Relaxed point defects in Mg3Zn7Li10N10 (P-4m2)

Each is one defect in a periodic cell, named by the atoms that it adds and removes. Nearby atoms may have rearranged, and its site needn't be the most stable one. Unless it was free, the lattice is the bulk crystal's, which may come from another functional.

One N vacancy (Li80Mg24N79Zn56, charge +3), relaxed in HSE06:
239
Lattice="6.9185 6.9185 0 -6.9185 6.9185 0 0 0 24.435" pbc="T T T"
Li -1.73 1.73 0.036
Li 1.731 1.73 0.035
Mg -3.462 3.461 0.016
Mg 0 3.461 0.024
Mg 3.461 3.46 0.016
Li -5.188 5.189 0.013
Li -1.73 5.189 0.014
Li 1.73 5.189 0.014
Li 5.188 5.189 0.014
Mg -3.457 6.918 0.015
Mg 0 6.918 0.01
Mg 3.457 6.917 0.016
Li -1.73 8.648 0.012
Li 1.729 8.648 0.012
Mg 0 10.378 0.01
Mg 0 13.835 0.024
N 0 1.73 1.24
N -3.459 5.19 1.235
N 0 5.19 1.235
N 3.459 5.189 1.235
N -3.459 8.647 1.235
N 0 8.649 1.23
N 3.46 8.648 1.235
N 0 12.105 1.235
Li 0 -0.001 2.492
Mg -1.731 1.73 2.478
Li -3.459 3.46 2.491
Li 0 3.46 2.493
Li 3.46 3.459 2.491
Mg -5.189 5.187 2.472
Mg -1.73 5.19 2.472
Mg 1.73 5.19 2.472
Li -3.459 6.918 2.493
Li 0 6.919 2.489
Li 3.459 6.918 2.492
Mg -5.188 8.648 2.478
Mg -1.729 8.648 2.472
Mg 1.729 8.648 2.471
Li 0 10.377 2.49
Mg -1.73 12.106 2.471
N -1.73 3.46 3.693
N 1.73 3.46 3.693
N -5.188 6.917 3.693
N -1.729 6.919 3.693
N 1.73 6.919 3.693
N 5.189 6.918 3.693
N -1.729 10.377 3.693
N 1.73 10.377 3.693
Li -1.73 1.729 4.942
Zn -3.46 3.459 4.902
Zn 0 3.461 4.894
Li -5.188 5.188 4.942
Li -1.73 5.189 4.942
Li 1.73 5.189 4.942
Li 5.189 5.188 4.942
Zn -6.918 6.917 4.894
Zn -3.458 6.918 4.902
Zn 0 6.919 4.902
Zn 3.458 6.918 4.902
Li -5.188 8.648 4.942
Li -1.729 8.648 4.945
Li 1.73 8.648 4.945
Zn -3.458 10.378 4.902
Zn 0 10.377 4.902
N 0.001 1.73 6.148
N -3.459 5.189 6.152
N 0.001 5.189 6.151
N 3.46 5.189 6.152
N -3.458 8.648 6.152
N 0.001 8.648 6.156
N 3.459 8.648 6.152
N 0.001 12.106 6.151
Zn -1.731 1.729 7.338
Li -3.458 3.46 7.324
Li 0.001 3.461 7.302
Li 3.459 3.46 7.324
Zn -1.73 5.192 7.345
Zn 1.731 5.192 7.345
Li -3.46 6.918 7.324
Li 0.001 6.919 7.326
Li 3.461 6.918 7.324
Zn -5.187 8.648 7.338
Li 0.001 10.377 7.326
Zn -1.73 12.104 7.345
Zn 1.731 12.104 7.344
Li 0.001 13.835 7.301
Zn -1.73 8.648 7.351
Zn 1.731 8.648 7.351
N -1.733 3.461 8.584
N 1.735 3.461 8.585
N -5.183 6.916 8.584
N -1.73 6.918 8.597
N 1.732 6.918 8.597
N 5.185 6.916 8.584
N -1.73 10.378 8.596
N 1.731 10.378 8.596
Li -1.731 1.73 9.744
Zn 0.001 3.462 9.715
Li -5.187 8.648 9.744
Zn 0.001 13.834 9.714
Zn -3.459 3.459 9.76
Li -5.19 5.189 9.761
Li -1.727 5.188 9.762
Li 1.729 5.189 9.762
Zn -3.458 6.919 9.76
Zn 0.001 6.923 9.761
Zn 3.46 6.919 9.76
Li -1.729 8.648 9.77
Li 1.73 8.648 9.77
Zn -3.458 10.377 9.76
Zn 0.001 10.373 9.761
Li -1.727 12.108 9.761
N 0.001 1.73 10.994
N -3.459 5.189 11.04
N 0.001 5.185 11.026
N 3.46 5.189 11.04
N -3.466 8.648 11.03
N 0.001 8.649 11.033
N 3.467 8.648 11.031
N 0.001 12.111 11.026
Li 0.001 0.019 12.086
Li 0 3.442 12.086
Zn -1.718 1.73 12.153
Zn 1.719 1.731 12.153
Li -3.457 3.458 12.189
Li 3.458 3.458 12.189
Zn -1.725 5.215 12.186
Zn 1.727 5.214 12.186
Li -3.46 6.92 12.189
Li 0.001 6.935 12.188
Li 3.461 6.92 12.19
Zn -1.734 8.649 12.197
Zn 1.735 8.649 12.197
Li 0 10.363 12.189
Zn -1.725 12.083 12.185
Zn 1.726 12.083 12.185
N -1.712 3.436 13.471
N 1.713 3.436 13.472
N -5.204 6.943 13.471
N -1.739 6.917 13.46
N 1.74 6.917 13.46
N 5.205 6.943 13.471
N -1.738 10.381 13.46
N 1.739 10.38 13.46
Zn 0.001 3.746 14.432
Zn 0.001 13.551 14.431
Li -5.084 8.649 14.55
Zn -3.46 3.465 14.64
Zn 3.461 3.465 14.64
Li -5.117 5.144 14.648
Li 5.118 5.144 14.648
Li -1.801 5.236 14.649
Li 1.801 5.236 14.649
Zn -3.458 6.914 14.64
Zn 0.001 6.935 14.625
Zn 3.459 6.914 14.641
Li -1.728 8.649 14.633
Li 1.729 8.649 14.633
Li 5.085 8.649 14.55
Zn 0 10.362 14.625
N 0 5.148 15.869
N -3.459 5.19 15.869
N 3.46 5.19 15.869
N -3.494 8.648 15.863
N 0 8.649 15.866
N 3.494 8.648 15.863
N 0 12.148 15.869
Li -3.511 3.535 17.076
Li 3.511 3.535 17.076
Zn -5.187 5.193 17.072
Zn -1.731 5.186 17.072
Zn 1.732 5.186 17.072
Zn 5.188 5.193 17.072
Li -3.408 6.844 17.076
Li 3.408 6.844 17.076
Li 0 6.918 17.094
Zn -1.713 8.649 17.089
Zn 1.713 8.649 17.089
Li 0 10.379 17.093
Li 0 3.557 17.186
Li 0 13.741 17.186
Zn -4.89 8.649 17.292
Zn 4.89 8.649 17.292
N -1.707 3.438 18.271
N 1.707 3.438 18.271
N -5.211 6.94 18.271
N -1.731 6.908 18.277
N 1.731 6.907 18.277
N 5.211 6.94 18.271
N -1.73 10.39 18.277
N 1.731 10.39 18.277
Li -5.189 5.194 19.498
Li -1.73 5.184 19.498
Li 1.73 5.185 19.498
Li 5.189 5.194 19.498
Zn 0 6.911 19.543
Li -1.71 8.649 19.5
Li 1.71 8.648 19.5
Zn 0 10.386 19.542
Zn 0 0.009 19.597
Li -1.707 1.73 19.606
Li 1.707 1.73 19.605
Zn 0 3.45 19.597
Zn -3.432 6.924 19.557
Zn 3.432 6.924 19.557
Zn -3.432 10.373 19.557
Zn 3.432 10.374 19.557
N -3.459 5.19 20.72
N 0 5.18 20.73
N 3.459 5.189 20.72
N -3.467 8.648 20.736
N 0 8.649 20.725
N 3.467 8.649 20.736
N 0 12.116 20.73
N 0 1.73 20.771
Li 0 0 21.993
Li -3.459 3.46 21.969
Li 0 3.46 21.993
Li 3.459 3.459 21.969
Mg -5.189 5.189 21.987
Mg -1.73 5.188 21.987
Mg 1.73 5.188 21.986
Mg 5.189 5.19 21.987
Li -3.46 6.919 21.969
Li 0 6.919 21.959
Li 3.46 6.918 21.968
Mg -5.185 8.648 22.03
Mg -1.728 8.649 21.986
Mg 1.728 8.648 21.986
Mg 5.186 8.648 22.03
Li 0 10.377 21.959
N -1.73 3.464 23.197
N 1.729 3.465 23.197
N -5.188 6.914 23.197
N -1.731 6.917 23.182
N 1.731 6.918 23.183
N 5.187 6.914 23.197
N -1.73 10.379 23.183
N 1.73 10.378 23.183

One N vacancy (Li80Mg24N79Zn56, charge +2, atomic moments summing to 0.4 μB), loosely relaxed in HSE06:
239
Lattice="6.9185 6.9185 0 -6.9185 6.9185 0 0 0 24.435" pbc="T T T"
Mg 0 -0.001 0.015
Li -1.73 1.73 0.026
Li 1.73 1.73 0.024
Mg -3.461 3.461 0.012
Mg -0.001 3.46 0.014
Mg 3.461 3.461 0.01
Li -5.189 5.19 0.007
Li -1.73 5.188 0.007
Li 1.73 5.189 0.006
Li 5.188 5.19 0.007
Mg -3.458 6.918 0.011
Mg 0 6.918 0.007
Mg 3.457 6.917 0.012
Li -1.729 8.649 0.007
Li 1.729 8.648 0.008
Mg 0 10.378 0.008
N 0.001 1.729 1.239
N -3.459 5.189 1.236
N 0 5.19 1.234
N 3.459 5.188 1.235
N -3.46 8.649 1.235
N -0.001 8.647 1.233
N 3.46 8.649 1.235
N 0 12.108 1.235
Li 0 0 2.49
Mg -1.73 1.73 2.476
Mg 1.73 1.73 2.477
Li -3.459 3.46 2.491
Li 0 3.46 2.489
Li 3.459 3.459 2.491
Mg -5.189 5.188 2.471
Mg -1.729 5.19 2.471
Mg 1.73 5.19 2.471
Mg 5.188 5.188 2.471
Li -3.459 6.919 2.49
Li 0 6.918 2.489
Li 3.459 6.918 2.49
Mg -1.73 8.648 2.471
Mg 1.73 8.648 2.47
Li 0 10.378 2.488
N -1.73 3.46 3.691
N 1.73 3.46 3.691
N -5.188 6.918 3.691
N -1.729 6.919 3.691
N 1.73 6.919 3.691
N 5.189 6.918 3.691
N -1.729 10.377 3.691
N 1.73 10.377 3.691
Zn 0 -0.001 4.898
Li -1.73 1.729 4.948
Li 1.73 1.73 4.947
Zn -3.46 3.459 4.905
Zn 0 3.46 4.898
Zn 3.46 3.459 4.905
Li -5.188 5.188 4.946
Li -1.729 5.189 4.946
Li 1.73 5.189 4.946
Li 5.189 5.189 4.946
Zn -3.458 6.918 4.904
Zn 0 6.919 4.904
Zn 3.459 6.918 4.904
Li -1.729 8.648 4.948
Li 1.73 8.648 4.948
Zn 0 10.377 4.904
N 0.001 1.73 6.149
N -3.459 5.189 6.151
N 0 5.189 6.151
N 3.459 5.189 6.151
N -3.458 8.648 6.152
N 0.001 8.648 6.154
N 3.46 8.648 6.152
N 0 12.106 6.151
Li -3.457 3.46 7.333
Li 0.001 3.461 7.314
Li 3.458 3.459 7.333
Li -3.46 6.918 7.334
Li 0 6.919 7.333
Li 3.461 6.918 7.334
Li 0.001 10.377 7.333
Li 0.001 13.835 7.314
Zn -1.73 1.729 7.352
Zn -5.187 5.186 7.354
Zn -1.73 5.192 7.354
Zn 1.731 5.192 7.354
Zn -5.187 8.648 7.352
Zn -1.73 8.648 7.358
Zn 1.731 8.648 7.358
Zn -1.73 12.104 7.354
N -1.732 3.46 8.584
N 1.733 3.46 8.585
N -5.185 6.917 8.585
N -1.73 6.918 8.592
N 1.732 6.918 8.592
N 5.186 6.917 8.585
N -1.73 10.378 8.592
N 1.732 10.378 8.592
Zn 0.001 3.46 9.734
Zn -6.918 6.918 9.734
Li -1.73 1.73 9.767
Zn -3.459 3.459 9.77
Zn 3.46 3.459 9.77
Li -5.189 5.189 9.771
Li -1.728 5.189 9.772
Li 1.73 5.189 9.772
Zn -3.458 6.918 9.771
Zn 0.001 6.923 9.769
Zn 3.46 6.919 9.771
Li -5.187 8.648 9.767
Li -1.729 8.648 9.778
Li 1.731 8.648 9.778
Zn 0.001 10.373 9.769
Li -1.728 12.107 9.771
N 0.001 1.73 11.003
N -3.458 5.189 11.03
N 0.001 5.188 11.018
N 3.46 5.189 11.03
N -3.466 8.648 11.024
N 0.001 8.649 11.024
N 3.467 8.648 11.024
N 0.001 12.108 11.018
Li 0.001 0.01 12.119
Li 0.001 3.449 12.119
Zn -1.724 1.729 12.18
Zn 1.725 1.73 12.18
Li -3.454 3.462 12.197
Li 3.456 3.462 12.197
Zn -1.723 5.212 12.193
Zn 1.725 5.212 12.193
Li -3.461 6.917 12.197
Li 0.001 6.936 12.195
Li 3.462 6.917 12.197
Zn -1.736 8.649 12.204
Zn 1.738 8.649 12.204
Li 0 10.362 12.195
Zn -1.724 12.085 12.192
Zn 1.726 12.085 12.192
N -1.715 3.45 13.456
N 1.716 3.45 13.456
N -5.202 6.928 13.455
N -1.738 6.92 13.451
N 1.74 6.92 13.451
N 5.203 6.928 13.455
N -1.738 10.377 13.451
N 1.739 10.377 13.451
Zn 0.001 3.688 14.484
Zn 0.001 13.61 14.483
Zn -3.452 3.453 14.639
Zn 3.453 3.453 14.639
Li -5.128 5.145 14.643
Li 5.129 5.145 14.643
Li -1.79 5.234 14.644
Li 1.791 5.234 14.644
Zn -3.466 6.925 14.638
Zn 0.001 6.932 14.627
Zn 3.467 6.925 14.639
Li -5.151 8.649 14.6
Li -1.726 8.648 14.639
Li 1.727 8.649 14.639
Li 5.151 8.649 14.6
Zn 0.001 10.365 14.627
N -3.459 5.189 15.866
N 0 5.168 15.863
N 3.459 5.189 15.866
N -3.478 8.648 15.865
N 0 8.649 15.862
N 3.478 8.648 15.865
N 0 12.129 15.861
Li -3.507 3.523 17.077
Li 0 3.492 17.136
Li 3.508 3.523 17.077
Zn -5.197 5.199 17.07
Zn -1.722 5.18 17.071
Zn 1.722 5.18 17.071
Zn 5.197 5.199 17.07
Li -3.411 6.856 17.077
Li 0 6.92 17.09
Li 3.411 6.855 17.077
Zn -1.716 8.648 17.085
Zn 1.716 8.648 17.085
Li 0.001 10.377 17.09
Li 0 13.805 17.136
Zn -4.955 8.648 17.237
Zn 4.955 8.648 17.238
N -1.719 3.443 18.28
N 1.719 3.443 18.28
N -5.198 6.935 18.28
N -1.728 6.909 18.281
N 1.728 6.909 18.281
N 5.198 6.935 18.28
N -1.727 10.388 18.281
N 1.728 10.388 18.281
Li -5.185 5.195 19.492
Li -1.733 5.184 19.493
Li 1.733 5.184 19.492
Li 5.185 5.195 19.492
Zn -3.435 6.926 19.547
Zn 0 6.91 19.537
Zn 3.435 6.926 19.547
Li -1.71 8.65 19.495
Li 1.709 8.649 19.496
Zn -3.436 10.372 19.547
Zn 0 10.389 19.537
Zn 3.436 10.372 19.547
Zn 0 0.003 19.57
Li -1.715 1.73 19.575
Li 1.716 1.73 19.575
Zn 0 3.456 19.57
N -3.459 5.19 20.728
N 0 5.181 20.736
N 3.459 5.189 20.728
N -3.464 8.649 20.743
N -0.001 8.649 20.733
N 3.464 8.649 20.743
N 0 12.115 20.736
N 0.001 1.729 20.76
Li 0 0.001 21.971
Mg -1.73 1.73 22.013
Mg 1.731 1.73 22.014
Li -3.46 3.46 21.958
Li 0 3.458 21.972
Li 3.46 3.46 21.958
Mg -5.189 5.189 21.981
Mg -1.73 5.189 21.981
Mg 1.73 5.189 21.981
Mg 5.189 5.19 21.982
Li -3.459 6.918 21.959
Li 0 6.919 21.951
Li 3.459 6.918 21.959
Mg -1.728 8.648 21.983
Mg 1.727 8.649 21.982
Li 0.001 10.377 21.953
N -1.732 3.462 23.195
N 1.73 3.463 23.196
N -5.189 6.915 23.196
N -1.73 6.918 23.188
N 1.73 6.919 23.187
N 5.188 6.916 23.196
N -1.73 10.379 23.187
N 1.731 10.378 23.188

One N vacancy (Li80Mg24N79Zn56, charge +1), relaxed in HSE06:
239
Lattice="6.9185 6.9185 0 -6.9185 6.9185 0 0 0 24.435" pbc="T T T"
Mg 0.001 0 0.007
Li -1.73 1.73 0.009
Li 1.73 1.73 0.009
Mg -3.459 3.46 0.004
Mg 0 3.46 0.007
Mg 3.46 3.46 0.004
Li -5.189 5.19 0.001
Li -1.73 5.189 0.002
Li 1.73 5.189 0.001
Li 5.189 5.19 0.002
Mg -3.458 6.919 0.004
Mg 0 6.919 0.002
Mg 3.459 6.918 0.004
Li -1.729 8.649 0.003
Li 1.73 8.649 0.002
Mg 0 10.378 0.002
N 0.001 1.73 1.237
N -3.459 5.189 1.236
N 0 5.19 1.235
N 3.46 5.188 1.235
N -3.46 8.649 1.236
N 0 8.648 1.235
N 3.46 8.649 1.235
N 0 12.108 1.236
Li 0 0.001 2.49
Mg -1.73 1.73 2.47
Mg 1.73 1.73 2.47
Li -3.459 3.46 2.49
Li 0 3.46 2.49
Li 3.46 3.46 2.49
Mg -5.189 5.189 2.468
Mg -1.73 5.189 2.468
Mg 1.73 5.189 2.468
Mg 5.189 5.189 2.468
Li -3.459 6.918 2.489
Li 0 6.918 2.489
Li 3.46 6.918 2.489
Mg -1.73 8.649 2.468
Mg 1.73 8.648 2.468
Li 0 10.378 2.488
N -1.73 3.46 3.69
N 1.73 3.46 3.69
N -5.189 6.919 3.69
N -1.729 6.919 3.69
N 1.73 6.919 3.69
N 5.189 6.919 3.69
N -1.729 10.378 3.69
N 1.73 10.378 3.69
Zn 0 0 4.903
Li -1.73 1.73 4.948
Li 1.73 1.73 4.947
Zn -3.459 3.46 4.905
Zn 0 3.46 4.903
Zn 3.46 3.46 4.905
Li -5.189 5.189 4.947
Li -1.73 5.189 4.948
Li 1.73 5.189 4.948
Li 5.189 5.189 4.948
Zn -3.459 6.919 4.905
Zn 0 6.919 4.905
Zn 3.459 6.918 4.905
Li -1.73 8.648 4.949
Li 1.73 8.648 4.949
Zn 0 10.378 4.904
N 0 1.73 6.148
N -3.459 5.189 6.149
N 0 5.189 6.149
N 3.46 5.189 6.149
N -3.459 8.648 6.149
N 3.46 8.648 6.149
N 0 12.107 6.149
N 0 8.649 6.15
Li 0 -0.001 7.333
Li -3.459 3.459 7.34
Li 0 3.46 7.333
Li 3.459 3.459 7.34
Li -3.459 6.918 7.34
Li 0 6.919 7.339
Li 3.46 6.919 7.34
Li 0 10.377 7.34
Zn -1.73 1.73 7.358
Zn 1.73 1.73 7.358
Zn -5.188 5.188 7.36
Zn -1.73 5.19 7.36
Zn 1.73 5.19 7.36
Zn 5.189 5.188 7.36
Zn -1.729 8.648 7.362
Zn 1.73 8.648 7.362
N -1.73 3.46 8.583
N 1.731 3.46 8.583
N -5.187 6.918 8.583
N -1.73 6.918 8.586
N 1.731 6.918 8.586
N 5.188 6.918 8.582
N -1.73 10.378 8.586
N 1.731 10.378 8.586
Li -1.729 1.73 9.774
Li 1.729 1.729 9.775
Zn -3.458 3.459 9.781
Zn 0 3.461 9.766
Zn 3.459 3.459 9.781
Li -5.189 5.188 9.78
Li -1.729 5.189 9.781
Li 1.73 5.19 9.78
Li 5.189 5.188 9.78
Zn -3.459 6.918 9.781
Zn 0 6.921 9.78
Zn 3.46 6.919 9.781
Li -1.73 8.648 9.785
Li 1.731 8.648 9.784
Zn 0.001 10.376 9.78
Zn 0 13.835 9.766
N 0 1.73 11.007
N -3.459 5.189 11.019
N 0.001 5.188 11.014
N 3.46 5.189 11.019
N -3.464 8.648 11.017
N 0.001 8.649 11.017
N 3.464 8.648 11.017
N 0 12.108 11.014
Li 0.001 0 12.182
Zn -1.722 1.729 12.195
Zn 1.722 1.729 12.195
Li -3.454 3.459 12.209
Li 0 3.458 12.184
Li 3.455 3.458 12.209
Zn -1.725 5.201 12.206
Zn 1.727 5.2 12.206
Li -3.463 6.919 12.208
Li 0.001 6.928 12.206
Li 3.462 6.919 12.209
Zn -1.733 8.648 12.212
Zn 1.734 8.649 12.213
Li 0 10.37 12.206
Zn -1.727 12.096 12.206
Zn 1.727 12.096 12.205
N -1.718 3.455 13.449
N 1.718 3.455 13.448
N -5.198 6.922 13.448
N -1.733 6.918 13.443
N 1.734 6.918 13.444
N 5.2 6.923 13.447
N -1.733 10.378 13.443
N 1.735 10.378 13.443
Zn -3.459 3.464 14.645
Zn 0 3.523 14.602
Zn 3.462 3.465 14.644
Li -5.171 5.174 14.638
Li -1.745 5.202 14.639
Li 1.746 5.2 14.639
Li 5.173 5.176 14.638
Zn -3.457 6.913 14.645
Zn 0.001 6.925 14.64
Zn 3.458 6.912 14.644
Li -5.126 8.648 14.597
Li -1.731 8.647 14.643
Li 1.732 8.65 14.643
Li 5.127 8.646 14.597
Zn 0.001 10.372 14.639
Zn 0.001 13.77 14.6
N -3.459 5.189 15.864
N 0.001 5.174 15.861
N 3.46 5.189 15.865
N -3.473 8.649 15.866
N 0 8.649 15.86
N 3.473 8.648 15.867
N 0 12.121 15.86
Li -3.475 3.475 17.081
Li 0.002 3.525 17.141
Li 3.472 3.474 17.08
Zn -5.182 5.188 17.067
Zn -1.737 5.191 17.067
Zn 1.738 5.192 17.067
Zn 5.182 5.186 17.067
Li -3.445 6.904 17.079
Li -0.001 6.915 17.09
Li 3.448 6.905 17.08
Zn -5.123 8.648 17.124
Zn -1.722 8.649 17.077
Zn 1.723 8.648 17.077
Zn 5.123 8.649 17.125
Li 0.002 10.383 17.089
Li 0 13.772 17.14
N -1.723 3.449 18.285
N 1.724 3.448 18.285
N -5.194 6.93 18.284
N -1.73 6.915 18.287
N 1.73 6.915 18.287
N 5.195 6.93 18.285
N -1.728 10.382 18.287
N 1.729 10.382 18.288
Li -1.729 1.73 19.518
Li 1.729 1.729 19.518
Li -5.189 5.195 19.486
Li -1.728 5.185 19.486
Li 1.728 5.185 19.485
Li 5.191 5.193 19.486
Zn -3.447 6.922 19.533
Zn 0 6.916 19.531
Zn 3.448 6.921 19.532
Li 1.721 8.649 19.489
Li -1.72 8.65 19.489
Zn -3.448 10.376 19.532
Zn 0.001 10.383 19.531
Zn 3.448 10.376 19.533
Zn 0.001 0.007 19.553
Zn 0 3.452 19.553
N -3.459 5.189 20.737
N 0 5.185 20.742
N 3.46 5.189 20.737
N -3.461 8.649 20.744
N 0 8.649 20.741
N 3.461 8.649 20.744
N 0.001 12.112 20.743
N 0 1.73 20.755
Li -3.46 3.46 21.946
Li 3.46 3.46 21.945
Li -3.458 6.919 21.946
Li 0 6.919 21.945
Li 3.459 6.919 21.946
Li 0 10.378 21.946
Li 0.001 0.001 21.957
Mg -1.731 1.73 21.988
Li 0 3.459 21.958
Mg -5.188 5.19 21.974
Mg -1.73 5.189 21.974
Mg 1.73 5.189 21.974
Mg 5.189 5.189 21.974
Mg -5.187 8.648 21.988
Mg -1.729 8.649 21.976
Mg 1.729 8.649 21.975
N -1.73 3.461 23.195
N 1.73 3.461 23.195
N -5.189 6.918 23.196
N -1.729 6.918 23.192
N 1.73 6.918 23.192
N 5.189 6.918 23.195
N -1.731 10.379 23.192
N 1.731 10.379 23.192
